Relaxed structures: In0.5625Ga0.4375As0.0625Sb0.9375/AlAs0.3125Sb0.6875 on In0.125Al0.875Sb(001)

Each layer is strained to the substrate's lattice, and an alloy is one quasirandom cell.

A superlattice of the two layers (Al24As10Ga10In14Sb38), relaxed in r2SCAN:
96
Lattice="8.7823 0 0 0 8.7823 0 0 0 36.6693" pbc="T T T"
In 0.002 4.42 0.612
Ga 4.383 4.517 0.698
Ga 4.42 8.664 0.795
In 8.741 8.755 0.754
Sb 2.263 4.423 2.241
Sb 6.512 4.489 2.279
Sb 2.281 8.759 2.315
Sb 6.486 8.68 2.448
In 2.254 2.225 3.955
In 6.526 2.26 3.99
Ga 6.543 6.515 3.981
In 2.206 6.565 4.01
Sb 0.017 2.228 5.621
Sb 4.474 6.466 5.642
Sb 8.668 6.553 5.551
Sb 4.368 2.334 5.766
In 4.426 8.754 7.237
In 8.734 8.756 7.261
In 0.067 4.422 7.36
Ga 4.333 4.444 7.362
As 2.31 4.496 8.828
Sb 6.485 4.392 8.929
Sb 2.21 8.677 8.903
Sb 6.559 0.007 9.018
In 2.26 2.311 10.378
Ga 2.265 6.465 10.367
Ga 6.528 2.226 10.473
Ga 6.545 6.561 10.46
Sb 0.03 6.517 11.821
Sb 8.702 2.244 11.932
Sb 4.389 6.552 12.022
Sb 4.477 2.217 12.132
In 8.774 8.734 13.517
Ga 4.449 4.421 13.635
Ga 4.408 8.744 13.564
In 8.726 4.424 13.655
Sb 2.283 0 15.109
Sb 2.296 4.383 15.151
Sb 6.507 8.67 15.188
Sb 6.486 4.49 15.336
In 2.236 2.18 16.845
In 2.245 6.595 16.824
In 6.55 2.133 16.873
Ga 6.528 6.64 16.893
Sb 8.716 6.627 18.407
Sb 0.017 2.152 18.542
Sb 4.448 6.627 18.547
Sb 4.376 2.149 18.627
Al 8.769 4.435 19.92
Al 4.404 4.406 20.028
Al 0.087 8.73 20.064
Al 4.292 8.76 20.163
Sb 2.158 4.424 21.469
Sb 6.626 4.413 21.509
As 2.154 8.735 21.514
Sb 6.617 8.757 21.56
Al 2.083 2.098 22.852
Al 6.719 2.214 23.003
Al 2.171 6.669 22.964
Al 6.604 6.566 23.085
As 0.056 2.199 24.336
Sb 4.355 2.199 24.299
As 0.037 6.583 24.341
As 4.349 6.577 24.312
Al 0.017 8.776 25.611
Al 0.114 4.403 25.672
Al 4.269 4.492 25.729
Al 4.378 8.673 25.671
As 2.176 4.413 27.118
Sb 6.598 4.408 27.129
Sb 6.604 8.767 27.134
Sb 2.18 8.771 27.154
Al 2.19 2.319 28.528
Al 6.589 2.189 28.648
Al 2.175 6.473 28.552
Al 6.606 6.595 28.676
Sb 0.043 2.204 30.136
Sb 4.345 2.205 30.112
Sb 0.047 6.58 30.146
Sb 4.345 6.582 30.121
Al 4.378 4.388 31.641
Al 4.245 0.006 31.661
Al 0.013 4.402 31.659
Al 0.139 8.771 31.678
Sb 6.577 8.772 33.044
Sb 6.581 4.407 33.145
As 2.199 8.773 33.134
Sb 2.202 4.395 33.181
Al 2.128 2.073 34.551
Al 6.673 2.164 34.574
Al 6.559 6.627 34.633
Al 2.217 6.703 34.587
As 0.004 6.641 35.811
As 0.004 2.145 35.867
Sb 4.408 2.159 36.025
As 4.383 6.634 35.971
